Relaxed structures from a DFT study of the etch step Cl2(g) → 2 Cl (each on 1 Ru) (Cl2 breaking its Cl-Cl bond) on bare RuO2(110)

They can include metastable forms and reference structures, such as a clean host or a free molecule. Learned potentials proposed many of the starting structures, and made any amorphous part.

A slab (72 O and 36 Ru atoms, net moment 10.1 μB), relaxed in r2SCAN+rVV10 with the first 36 atoms held:
108
Lattice="11.253 0 0 -4.1649 10.4539 0 0 0 25" pbc="T T F"
O 0 0 6
O 8.683 1.742 6
O 6.114 3.484 6
O 3.544 5.227 6
O 0.975 6.969 6
O -1.594 8.711 6
O 2.367 0.725 7.229
Ru 4.341 0.871 7.229
Ru 9.967 0.871 7.229
O 6.316 1.017 7.229
O -0.202 2.467 7.229
Ru 1.772 2.613 7.229
Ru 7.398 2.613 7.229
O 3.746 2.759 7.229
O 8.481 4.21 7.229
Ru -0.797 4.356 7.229
Ru 4.829 4.356 7.229
O 1.177 4.501 7.229
O 5.911 5.952 7.229
Ru 2.26 6.098 7.229
Ru 7.886 6.098 7.229
O -1.392 6.244 7.229
O 3.342 7.694 7.229
Ru -0.31 7.84 7.229
Ru 5.316 7.84 7.229
O 7.29 7.986 7.229
O 0.773 9.436 7.229
Ru -2.879 9.582 7.229
Ru 2.747 9.582 7.229
O 4.721 9.728 7.229
O 0 0 8.457
O 8.683 1.742 8.457
O 6.114 3.484 8.457
O 3.544 5.227 8.457
O 0.975 6.969 8.457
O -1.594 8.711 8.457
O 4.342 0.871 9.102
O 1.772 2.613 9.102
O -0.797 4.356 9.102
O 7.886 6.098 9.102
O 5.316 7.84 9.102
O 2.747 9.583 9.102
Ru 5.627 0 10.327
Ru 3.057 1.742 10.327
Ru 0.487 3.484 10.327
Ru -2.082 5.227 10.327
Ru 6.601 6.969 10.327
Ru 4.031 8.711 10.327
Ru 0 0 10.417
O 1.974 0.145 10.38
O 6.709 1.596 10.38
Ru 8.683 1.742 10.417
O -0.595 1.888 10.38
O 4.14 3.339 10.38
Ru 6.114 3.484 10.417
O 8.088 3.63 10.38
O 1.57 5.081 10.38
Ru 3.544 5.227 10.418
O 5.519 5.372 10.38
O -1 6.823 10.38
Ru 0.975 6.969 10.417
O 2.949 7.115 10.38
O 7.684 8.566 10.38
Ru -1.595 8.711 10.418
O 0.379 8.857 10.38
O 5.114 10.308 10.38
O 4.342 0.871 11.567
O 1.772 2.613 11.567
O -0.798 4.355 11.567
O 7.886 6.098 11.567
O 5.316 7.84 11.567
O 2.747 9.583 11.567
O 0 0 12.342
O 8.683 1.742 12.343
O 6.114 3.484 12.342
O 3.544 5.227 12.343
O 0.975 6.969 12.342
O -1.595 8.711 12.343
Ru 4.342 0.871 13.42
Ru 1.772 2.614 13.42
Ru -0.798 4.355 13.42
Ru 7.886 6.098 13.42
Ru 5.316 7.84 13.42
Ru 2.747 9.583 13.42
O 2.38 0.744 13.611
O 6.303 0.998 13.611
O -0.189 2.486 13.611
O 3.734 2.74 13.611
O 8.494 4.229 13.611
O 1.164 4.482 13.611
O 5.925 5.971 13.611
O -1.406 6.224 13.611
O 3.355 7.714 13.611
O 7.277 7.967 13.611
O 0.785 9.456 13.611
O 4.708 9.709 13.611
Ru 9.969 0.871 13.662
Ru 7.398 2.614 13.662
Ru 4.83 4.355 13.662
Ru 2.259 6.098 13.662
Ru -0.31 7.84 13.662
Ru -2.88 9.583 13.662
O 0 0 14.777
O 8.683 1.742 14.775
O 6.114 3.485 14.778
O 3.544 5.226 14.775
O 0.975 6.969 14.777
O -1.595 8.711 14.775

A slab (2 Cl, 72 O and 36 Ru atoms, net moment 9.2 μB), relaxed in r2SCAN+rVV10 with the first 36 atoms held:
110
Lattice="11.253 0 0 -4.1649 10.4539 0 0 0 25" pbc="T T F"
O 0 0 6
O 8.683 1.742 6
O 6.114 3.484 6
O 3.544 5.227 6
O 0.975 6.969 6
O -1.594 8.711 6
O 2.367 0.725 7.229
Ru 4.341 0.871 7.229
Ru 9.967 0.871 7.229
O 6.316 1.017 7.229
O -0.202 2.467 7.229
Ru 1.772 2.613 7.229
Ru 7.398 2.613 7.229
O 3.746 2.759 7.229
O 8.481 4.21 7.229
Ru -0.797 4.356 7.229
Ru 4.829 4.356 7.229
O 1.177 4.501 7.229
O 5.911 5.952 7.229
Ru 2.26 6.098 7.229
Ru 7.886 6.098 7.229
O -1.392 6.244 7.229
O 3.342 7.694 7.229
Ru -0.31 7.84 7.229
Ru 5.316 7.84 7.229
O 7.29 7.986 7.229
O 0.773 9.436 7.229
Ru -2.879 9.582 7.229
Ru 2.747 9.582 7.229
O 4.721 9.728 7.229
O 0 0 8.457
O 8.683 1.742 8.457
O 6.114 3.484 8.457
O 3.544 5.227 8.457
O 0.975 6.969 8.457
O -1.594 8.711 8.457
O 4.34 0.872 9.098
O 1.774 2.612 9.098
O -0.803 4.359 9.102
O 7.88 6.102 9.112
O 5.322 7.836 9.112
O 2.753 9.578 9.102
Ru 5.626 0 10.315
Ru 3.057 1.742 10.327
Ru 0.488 3.484 10.315
Ru 9.152 5.239 10.341
Ru 4.05 8.698 10.341
Ru 0.001 0.001 10.414
O 1.976 0.147 10.376
O 6.709 1.595 10.371
Ru 8.683 1.742 10.411
O -0.595 1.889 10.371
O 4.138 3.337 10.376
Ru 6.113 3.483 10.414
O 8.086 3.632 10.378
O 1.569 5.08 10.371
Ru 3.544 5.225 10.414
O 5.519 5.374 10.384
O -1.002 6.824 10.377
Ru 0.975 6.969 10.411
Ru 6.601 6.969 10.365
O 2.951 7.113 10.378
O 7.683 8.564 10.384
Ru -1.594 8.712 10.414
O 0.38 8.858 10.371
O 5.116 10.306 10.378
O -0.794 4.353 11.546
O 2.743 9.585 11.545
O 4.342 0.871 11.567
O 1.772 2.613 11.567
O 7.887 6.097 11.615
O 5.315 7.841 11.616
O 0.006 0.011 12.331
O 8.683 1.742 12.33
O 6.109 3.473 12.331
O 3.536 5.218 12.331
O 0.975 6.969 12.33
O -1.587 8.72 12.331
Ru 4.343 0.87 13.42
Ru 1.771 2.614 13.42
Ru -0.796 4.355 13.388
Ru 2.746 9.583 13.388
O 8.51 4.204 13.549
O -1.377 6.219 13.549
O 3.326 7.719 13.55
O 4.692 9.734 13.55
O 2.382 0.747 13.619
O 6.307 0.995 13.616
O -0.193 2.489 13.616
O 3.732 2.737 13.619
Ru 4.833 4.361 13.644
O 1.16 4.485 13.617
O 5.914 5.956 13.571
Ru 7.887 6.097 13.586
Ru 5.315 7.841 13.587
O 7.288 7.982 13.571
O 0.789 9.453 13.616
Ru -2.884 9.577 13.644
Ru 9.962 0.869 13.653
Ru 7.405 2.615 13.652
Ru 2.259 6.105 13.653
Ru -0.31 7.834 13.652
O -0.001 0.012 14.753
O 8.684 1.742 14.767
O 6.115 3.472 14.752
O 3.532 5.223 14.753
O 0.975 6.969 14.767
O -1.584 8.714 14.752
Cl 7.969 6.038 15.839
Cl 5.231 7.897 15.839
